Relaxed structures: amorphous Si66Ca21Y13 oxynitride with 29% N

A learned potential made each cell by melting and quenching, and DFT then relaxed it at 0 K.

A cell of the glass, with its volume free (Ca8N17O42Si26Y5), relaxed in r2SCAN+rVV10:
98
Lattice="11.0326 0 0 0 11.0326 0 0 0 11.0326" pbc="T T T"
N 6.085 4.29 0.043
O 5.423 6.807 0.236
Y 1.51 1.275 0.311
Si 10.035 10.625 0.254
N 1.084 7.743 0.516
O 8.621 10.352 1.054
O 6.003 1.963 1.462
Ca 0.372 5.154 1.524
O 0.191 10.186 1.519
O 3.584 3.824 1.613
O 4.97 9.588 1.64
O 0.098 2.901 1.667
O 8.545 2.67 1.773
Si 0.309 8.478 1.786
O 9.746 8.084 1.883
O 7.154 8.32 1.981
Ca 5.509 5.351 2.146
Si 8.542 9.117 2.128
N 2.367 1.293 2.447
Si 7.1 2.498 2.531
Si 9.938 2.585 2.643
Si 5.695 8.644 2.759
Si 3.068 2.787 2.903
O 5.024 7.249 3.143
Ca 4.588 0.29 3.164
O 9.947 1.03 3.308
O 6.72 3.821 3.342
O 0.874 8.462 3.352
O 7.282 1.185 3.527
O 2.114 3.899 3.619
O 8.63 9.809 3.596
Y 1.031 10.978 3.636
O 4.428 2.484 3.737
N 10.77 6.002 3.738
O 9.807 3.501 3.956
Si 8.601 0.363 4.082
O 5.838 9.524 4.108
Si 0.803 7.09 4.446
O 2.898 10.158 4.485
Si 10.38 4.784 4.82
N 2.31 6.423 4.758
Ca 3.869 8.037 4.917
Si 2.254 4.758 5.061
Y 5.727 3.384 5.366
N 8.637 0.237 5.707
O 3.008 1.261 5.833
N 0.72 4.307 5.815
Ca 7.355 9.254 5.822
N 3.544 4.104 5.943
O 9.242 5.132 5.933
O 0.251 7.762 5.895
Si 2.561 10.734 5.998
O 0.952 10.701 6.188
N 6.636 5.248 6.348
O 10.612 1.92 6.434
N 7.822 2.825 6.521
Si 8.973 1.595 6.627
Si 3.351 2.618 6.732
N 5.415 7.807 6.714
Si 8.068 4.465 6.836
Si 0.475 3.156 7.039
N 3.281 9.725 7.118
Si 5.822 6.324 7.24
O 5.985 10.293 7.204
O 4.834 2.316 7.285
Si 0.051 7.723 7.485
Si 4.893 9.193 7.596
O 1.967 2.672 7.658
O 9.704 8.704 7.753
Ca 6.561 1.16 8.089
O 10.638 6.277 8.13
O 8.984 1.05 8.188
Y 10.884 0.002 8.281
O 10.805 3.567 8.41
O 8.419 4.767 8.447
N 1.337 8.141 8.568
Si 2.729 9.325 8.723
O 5.647 5.994 8.78
Ca 1.367 4.973 9.168
Si 9.499 5.726 9.211
N 4.323 8.914 9.193
Si 8.93 8.632 9.281
O 7.544 9.374 9.45
O 8.667 7.068 9.619
N 1.797 10.248 9.854
Ca 9.174 2.757 9.985
O 6.994 1.888 10.076
N 10.235 9.332 10.145
O 3.689 5.038 10.182
Si 0.879 8.749 10.193
Si 5.314 5.532 10.292
N 10.518 0.962 10.544
O 10.246 5.082 10.478
O 4.302 2.336 10.561
O 1.875 3.363 10.701
Y 5.825 8.843 10.77
Si 5.92 2.632 10.971
Si 3.424 3.646 11.023

A cell of the glass, with its volume free (Ca8N17O42Si26Y5), relaxed in r2SCAN+rVV10:
98
Lattice="10.7987 0 0 0 10.7987 0 0 0 10.7987" pbc="T T T"
Si 0.609 2.194 0.074
O 7.813 1.809 0.29
Si 7.599 3.467 0.274
N 0.122 9.473 0.361
O 4.778 8.031 0.589
Ca 6.629 6.924 0.666
O 5.93 10.771 0.715
Si 3.848 4.908 0.763
N 2.328 5.776 0.908
Si 10.332 7.869 0.858
O 3.65 3.317 1.212
N 8.719 7.999 1.358
N 2.89 9.631 1.356
Ca 9.278 0.015 1.505
N 10.777 1.985 1.596
O 5.153 5.405 1.564
Si 1.281 9.442 1.652
O 7.706 3.933 1.841
Ca 9.978 4.407 1.773
Si 3.944 8.44 1.954
N 0.767 7.837 2.127
Si 1.929 6.602 2.445
Si 5.739 10.765 2.357
Si 3.846 2.5 2.6
O 5.103 9.328 2.819
O 7.328 10.648 2.835
N 4.987 1.313 2.939
Si 0.844 1.445 2.915
Si 8.456 7.553 2.933
O 0.747 10.555 2.906
O 2.362 1.995 3.103
O 6.929 7.007 3.124
N 3.38 7.267 3.083
O 9.409 6.292 3.347
Y 6.342 4.744 3.355
N 1.161 5.438 3.475
O 4.338 3.681 3.661
O 8.853 8.804 3.973
O 10.796 1.924 4.222
Si 7.809 10.026 4.298
Si 10.615 5.893 4.408
Ca 5.276 7.902 4.661
O 8.754 0.42 4.84
O 9.792 4.458 4.814
Y 2.877 4.779 4.847
O 6.93 3.206 4.895
Y 5.398 1.793 5.206
O 6.563 9.658 5.172
Si 10.535 3.076 5.343
Ca 0.35 9.449 5.433
O 6.099 5.729 5.492
N 0.048 6.947 5.702
N 1.225 3.57 5.922
O 3.753 2.958 6.103
O 2.222 0.823 6.161
Si 8.9 0.977 6.379
Si 2.293 2.439 6.511
N 9.438 2.554 6.532
Y 7.815 4.24 6.543
O 3.711 6.014 6.478
O 2.477 9.133 6.681
N 4.791 0.052 6.802
O 8.279 7.549 6.758
O 7.324 0.95 6.931
Si 5.257 5.709 6.912
Si 3.171 10.537 7.012
O 9.898 10.685 7.015
Si 9.849 7.035 7.086
Ca 1.937 7.089 7.481
Si 6.228 10.727 7.629
O 5.747 7.114 7.666
N 5.806 4.374 7.791
N 9.524 5.568 7.902
Si 7.217 7.737 7.974
O 10.597 8.179 8.002
O 1.953 2.473 8.126
O 6.896 9.31 8.092
Ca 10.779 3.612 8.339
O 2.884 0.118 8.667
O 1.57 5.499 8.915
O 6.085 0.587 9.148
O 4.268 2.418 9.13
Y 10.185 10.147 9.131
Si 2.86 1.694 9.208
Si 5.106 3.831 9.223
O 7.858 7.067 9.371
Si 9.121 5.842 9.545
O 10.565 1.547 9.65
O 4.126 4.931 9.938
N 8.688 4.397 10.244
O 8.303 10.324 10.228
Ca 4.182 9.826 10.291
Si 7.066 0.515 10.432
O 6.14 3.503 10.413
Si 1.172 5.482 10.448
O 2.155 1.625 10.646
O 0.679 3.858 10.664
N 10.47 6.417 10.66

A cell of the glass, with its volume free (Ca9N17O41Si25Y5), relaxed in r2SCAN+rVV10:
97
Lattice="10.7917 0 0 0 10.7917 0 0 0 10.7917" pbc="T T T"
N 8.288 0.134 0.19
O 5.768 3.048 0.157
Si 4.938 4.45 0.259
Si 8.117 7.251 0.318
Ca 4.085 1.61 0.488
O 0.221 10.338 0.512
N 3.363 4.048 0.619
N 9.017 5.843 0.609
O 2.708 9.569 0.625
Ca 0.645 2.421 0.744
N 4.727 7.6 0.689
Si 9.452 9.818 0.752
Y 7.645 2.253 0.888
O 5.23 10.436 0.93
Si 0.011 5.824 1.001
Si 4.234 9.217 1.107
O 5.901 5.304 1.353
O 7.181 7.687 1.565
Si 5.776 6.821 1.915
O 0.083 7.319 2.033
Si 2.623 4.302 2.087
N 0.988 4.941 2.109
Ca 2.346 7.154 2.112
O 9.748 2.029 2.284
Ca 7.006 10.069 2.321
N 9.27 9.483 2.401
O 2.47 2.677 2.607
O 3.982 8.885 2.711
N 7.165 1.996 3.035
O 3.398 5.331 3.059
Si 9.795 8.038 3.08
O 5.716 6.915 3.487
Ca 10.764 0.204 3.635
Si 8.748 2.35 3.606
O 9.047 6.728 3.612
N 3.87 0.616 3.752
Si 2.795 1.898 4.045
O 8.974 3.912 4.05
O 1.948 9.53 4.054
Si 3.602 9.783 4.059
Y 10.717 5.247 4.204
Ca 7.347 5.596 4.514
O 1.669 6.903 4.471
O 10.483 8.636 4.52
O 6.608 10.215 4.461
Y 5.764 1.5 4.7
O 1.371 1.63 4.692
O 9.196 1.342 4.844
O 3.841 2.892 4.877
Ca 4.018 6.468 4.916
Si 1.239 8.361 4.965
N 4.264 8.95 5.394
O 5.514 4.831 5.545
Si 5.86 9.469 5.727
Si 4.44 3.814 6.119
O 8.798 6.006 6.266
O 6.953 8.384 6.26
Ca 8.397 10.559 6.256
N 0.32 4.436 6.409
O 1.652 8.588 6.518
O 3.171 4.723 6.581
N 5.677 0.06 6.746
Ca 0.3 1.75 6.751
O 10.485 10.217 6.823
O 5.272 2.673 6.956
Si 9.604 4.856 7.071
O 8.589 3.552 7.24
O 2.199 0.574 7.344
Si 1.744 4.441 7.429
Si 0.61 9.231 7.67
Y 3.621 9.654 7.653
Si 5.531 1.29 7.924
Y 8.185 7.623 7.851
O 10.515 7.861 8.094
O 1.647 5.899 8.226
N 1.907 3.035 8.276
O 8.201 9.724 8.412
Si 8.377 2.556 8.508
Si 2.621 1.574 8.568
N 7.055 1.486 8.691
N 9.709 5.601 8.669
O 4.762 8.053 8.726
N 9.574 1.41 8.764
N 4.213 1.071 8.938
Si 0.376 6.567 8.933
N 1.611 9.348 8.994
Si 8.32 0.305 9.259
O 5.02 5.478 9.735
O 8.215 3.636 9.818
O 7.026 7.117 9.837
Si 5.265 7.082 9.869
Si 9.306 4.788 10.096
O 1.962 1.028 10.157
Si 1.579 10.2 10.382
O 0.717 6.69 10.522
O 10.675 4.242 10.728
O 9.169 8.409 10.69

A cell of the glass, with its volume free (Ca8N17O42Si26Y5), relaxed in r2SCAN+rVV10:
98
Lattice="10.8337 0 0 0 10.8337 0 0 0 10.8337" pbc="T T T"
N 8.512 4.162 0.259
O 10.571 5.972 0.281
O 1.264 8.33 0.339
Ca 8.458 6.876 0.535
O 3.722 9.001 0.75
O 1.854 0.048 0.898
Si 0.684 4.712 0.979
O 6.482 5.906 1.05
Si 0.545 7.115 1.197
Si 2.205 9.378 1.191
N 3.208 2.657 1.3
Si 4.797 2.108 1.443
Si 9.198 3.27 1.426
Si 9.084 0.469 1.508
N 1.58 5.914 1.829
O 8.046 10.127 1.842
N 10.753 3.468 1.917
Ca 5.872 9.402 1.875
O 5.968 3.336 1.961
O 10.178 7.829 2.013
N 8.334 1.951 2.068
Y 1.343 1.598 2.302
O 10.347 0.168 2.477
N 5.487 0.95 2.554
Si 6.4 6.474 2.567
Si 6.768 2.086 2.738
O 7.472 7.71 2.664
O 2.121 8.99 2.775
O 4.908 6.948 2.874
Y 3.167 5.706 3.34
Y 9.254 9.141 3.435
N 6.946 5.348 3.841
N 4.281 3.825 4.062
O 9.968 5.508 4.08
O 6.779 2.636 4.324
Si 2.073 8.574 4.335
Si 5.881 4.07 4.435
N 2.337 1.629 4.474
O 0.469 8.071 4.474
O 1.782 4.317 4.718
Si 8.379 5.644 4.711
Ca 4.75 0.825 4.808
O 2.99 7.358 4.771
Si 2.936 3.209 4.933
Si 10.517 6.771 5.008
O 2.631 9.893 5.147
O 8.892 7.243 5.225
O 5.775 9.663 5.229
N 0.106 10.699 5.421
Si 1.663 0.41 5.487
Ca 10.673 3.8 5.939
O 8.494 4.738 6.023
O 8.384 10.232 5.952
O 9.284 1.937 6.14
O 5.877 4.276 6.082
Si 9.703 0.392 6.382
O 0.351 6.213 6.356
Si 6.786 10.171 6.384
N 3.518 2.977 6.582
Ca 4.223 8.329 6.616
O 6.283 0.842 6.789
Y 7.493 2.885 7.007
O 2.091 0.751 7.072
Si 4.749 3.963 7.248
O 2.18 8.086 7.27
O 6.541 9.058 7.607
Si 1.084 7.014 7.693
Si 2.483 2.208 7.763
O 1.138 3.167 7.769
O 4.348 5.474 7.752
Ca 8.848 6.581 7.854
O 9.991 0.234 8.068
O 5.58 3.134 8.335
O 10.72 7.841 8.342
N 10.077 4.722 8.589
N 1.816 5.746 8.605
Ca 1.274 9.769 8.625
O 7.515 4.867 8.822
Si 0.809 4.369 8.917
O 3.636 9.699 8.913
Ca 5.144 0.816 9.02
N 8.481 2.389 8.971
Si 3.437 5.793 9.101
Si 7.116 9.137 9.222
O 7.688 10.68 9.183
Si 8.969 0.846 9.266
N 3.074 2.013 9.273
Si 8.815 4 9.405
O 8.162 7.966 9.447
O 4.008 7.191 9.64
Si 4.318 8.765 10.044
O 3.822 4.574 10.164
N 5.893 9.177 10.33
Si 2.877 3.114 10.517
N 1.299 3.817 10.469
Y 6.184 4.14 10.504
O 9.602 0.641 10.787
O 5.485 1.998 10.811

A cell of the glass, with its volume free (Ca8N17O42Si26Y5), relaxed in r2SCAN+rVV10:
98
Lattice="10.8095 0 0 0 10.8095 0 0 0 10.8095" pbc="T T T"
Si 8.46 4.789 0.139
O 8.992 3.151 0.178
O 5.94 10.138 0.232
Ca 10.336 7.165 0.329
Ca 3.245 6.848 0.46
O 8.573 8.766 0.526
O 6.186 2.073 0.631
O 1.493 5.263 0.615
Si 8.966 10.343 0.8
O 3.6 3.65 0.938
O 3.057 10.535 1.024
Si 6.37 0.583 1.159
Ca 6.783 7.781 1.618
N 9.021 5.307 1.704
O 10.37 10.282 1.651
O 7.842 0.25 1.828
Y 0.11 3.828 1.764
Si 3.677 0.369 2.35
N 5.376 0.587 2.567
Si 3.335 3.345 2.604
O 3.587 7.403 2.62
O 2.848 1.727 2.719
O 1.432 8.906 2.831
O 2.05 4.222 3.028
Si 0.054 9.732 3.101
Ca 6.883 2.448 3.261
O 10.503 2.501 3.267
Si 8.563 5.451 3.295
O 6.515 9.073 3.438
Si 2.863 8.537 3.538
N 4.633 3.639 3.617
O 7.318 6.518 3.62
O 9.833 8.507 3.571
N 3.671 10.051 3.657
Si 5.422 10.175 3.835
O 8.143 4.093 4.079
O 9.892 5.979 4.112
Ca 3.379 5.757 4.308
N 0.004 10.805 4.357
Si 10.117 1.549 4.495
O 8.509 1.382 4.593
Si 9.849 7.435 4.838
Ca 2.081 0.9 5.014
Y 8.246 10.029 4.991
N 2.815 8.02 5.119
Si 4.856 3.372 5.286
Si 7.118 6.964 5.286
O 5.819 10.528 5.382
N 6.395 2.854 5.634
Si 7.731 3.91 5.747
N 8.496 7.824 5.726
O 0.143 2.077 5.883
O 0.265 7.392 5.899
O 3.608 2.477 5.962
N 5.584 7.375 5.952
O 4.552 4.811 6.065
N 7.177 5.471 6.159
Si 1.831 7.475 6.29
Si 5.625 5.846 6.745
O 2.389 5.99 6.74
O 3.261 0.174 6.813
N 9 3.711 6.767
Y 4.459 9.19 6.773
O 8.378 10.528 6.995
Ca 6.782 1.223 7.224
Si 10.416 3.009 7.17
Si 3.513 1.65 7.423
O 0.726 4.207 7.458
O 2.019 8.436 7.624
Ca 9.265 5.991 7.755
Si 1.886 5.155 8.1
O 2.144 2.048 8.193
O 4.813 1.913 8.304
O 5.501 5.67 8.369
O 6.012 9.618 8.409
N 10.335 2.147 8.7
Y 8.403 9.335 8.716
O 1.038 6.369 8.83
O 7.603 7.222 8.785
O 10.329 8.331 8.809
Si 1.084 8.01 8.934
O 7.495 2.471 8.982
N 3.017 4.559 9.215
Si 1.048 1.76 9.35
O 3.765 9.836 9.509
Si 6.391 6.494 9.558
Si 8.879 2.006 9.705
Y 5.601 3.37 9.801
Si 5.279 9.26 9.822
O 1.361 0.264 9.883
O 9.493 5.494 9.94
N 8.873 0.383 10.186
N 5.363 7.643 10.343
N 1.705 8.435 10.445
Si 2.402 9.964 10.443
N 6.83 5.202 10.623
O 1.339 2.771 10.671
Si 2.365 4.105 10.669

A cell of the glass, with its volume free (Ca8N17O42Si26Y5), relaxed in r2SCAN+rVV10:
98
Lattice="10.7925 0 0 0 10.7925 0 0 0 10.7925" pbc="T T T"
N 1.555 8.265 0.137
Ca 3.287 4.161 0.211
Ca 5.126 9.894 0.291
O 7.411 10.531 0.289
O 10.437 1.69 0.408
Si 8.991 0.526 0.637
Si 2.784 7.291 0.68
N 6.013 7.394 0.741
O 5.581 4.073 0.922
O 10.551 6.242 1.092
Ca 8.335 6.959 1.072
O 9.968 10.181 1.268
O 4.719 1.048 1.404
O 0.699 3.811 1.386
O 2.267 5.935 1.507
O 2.091 1.498 1.572
O 8.28 1.541 1.737
Si 0.597 2.144 1.69
O 3.751 8.136 1.705
Si 0.824 5.342 1.917
Si 5.16 7.343 2.225
Si 3.553 1.634 2.346
Si 5.106 4.229 2.434
O 3.642 3.321 2.47
O 4.616 5.823 2.66
O 8.512 8.321 3.047
N 10.717 1.712 3.158
Si 9.013 1.976 3.181
O 7.506 5.978 3.445
Y 10.143 9.716 3.406
N 8.703 3.563 3.543
O 0.722 5.338 3.507
O 0.648 8.018 3.516
N 5.814 8.196 3.548
O 3.45 0.898 3.789
N 5.833 3.795 3.844
Si 7.365 7.579 3.913
Si 7.355 4.414 4.046
O 8.512 0.744 4.264
Si 0.709 6.749 4.458
Y 4.83 10.11 4.708
Ca 3.914 4.793 5.02
Y 10.29 4.048 5.131
Ca 1.559 1.315 5.199
O 2.197 6.615 5.182
N 10.229 6.266 5.422
O 0.318 10.193 5.388
O 1.727 3.682 5.514
O 7.801 7.56 5.507
O 7.57 4.461 5.741
O 3.351 8.987 5.809
Si 8.661 1.166 5.897
O 9.93 2.129 5.966
O 4.602 6.655 6.161
Si 3.202 7.424 6.185
O 6.438 9.917 6.226
N 7.132 1.769 6.423
Si 9.159 7.071 6.357
O 4.53 0.591 6.66
Si 6.828 3.396 6.75
O 5.181 3.624 6.814
Si 10.488 9.915 6.857
O 9.045 10.729 6.883
Si 6.092 0.486 7.112
Si 1.69 3.694 7.16
Ca 6.25 7.866 7.235
N 9.931 8.351 7.185
N 2.583 2.258 7.53
O 0.174 3.94 7.629
O 2.566 7.457 7.731
N 2.924 4.773 7.819
Si 3.99 3.361 7.914
N 8.454 6.507 7.865
Ca 3.213 9.866 7.938
O 0.767 10.29 8.018
O 7.367 3.883 8.227
Si 9.095 7.972 8.623
N 6.349 0.483 8.79
Si 2.507 6.161 8.782
O 7.769 8.955 8.797
Si 7.661 5.366 8.874
O 6.19 6.095 9.099
O 4.999 8.492 9.194
Si 2.754 1.873 9.259
N 4.275 2.708 9.427
Si 7.646 10.468 9.407
N 1.02 5.88 9.564
O 2.706 0.325 9.746
O 9.149 0.379 9.698
Y 10.572 3.953 9.755
O 1.649 2.824 9.966
Si 5.263 7.099 10.04
N 3.637 6.45 10.149
N 9.809 8.034 10.096
O 8.557 5.073 10.18
Y 0.603 10.214 10.221
Si 0.35 7.133 10.503
Ca 6.158 2.204 10.687
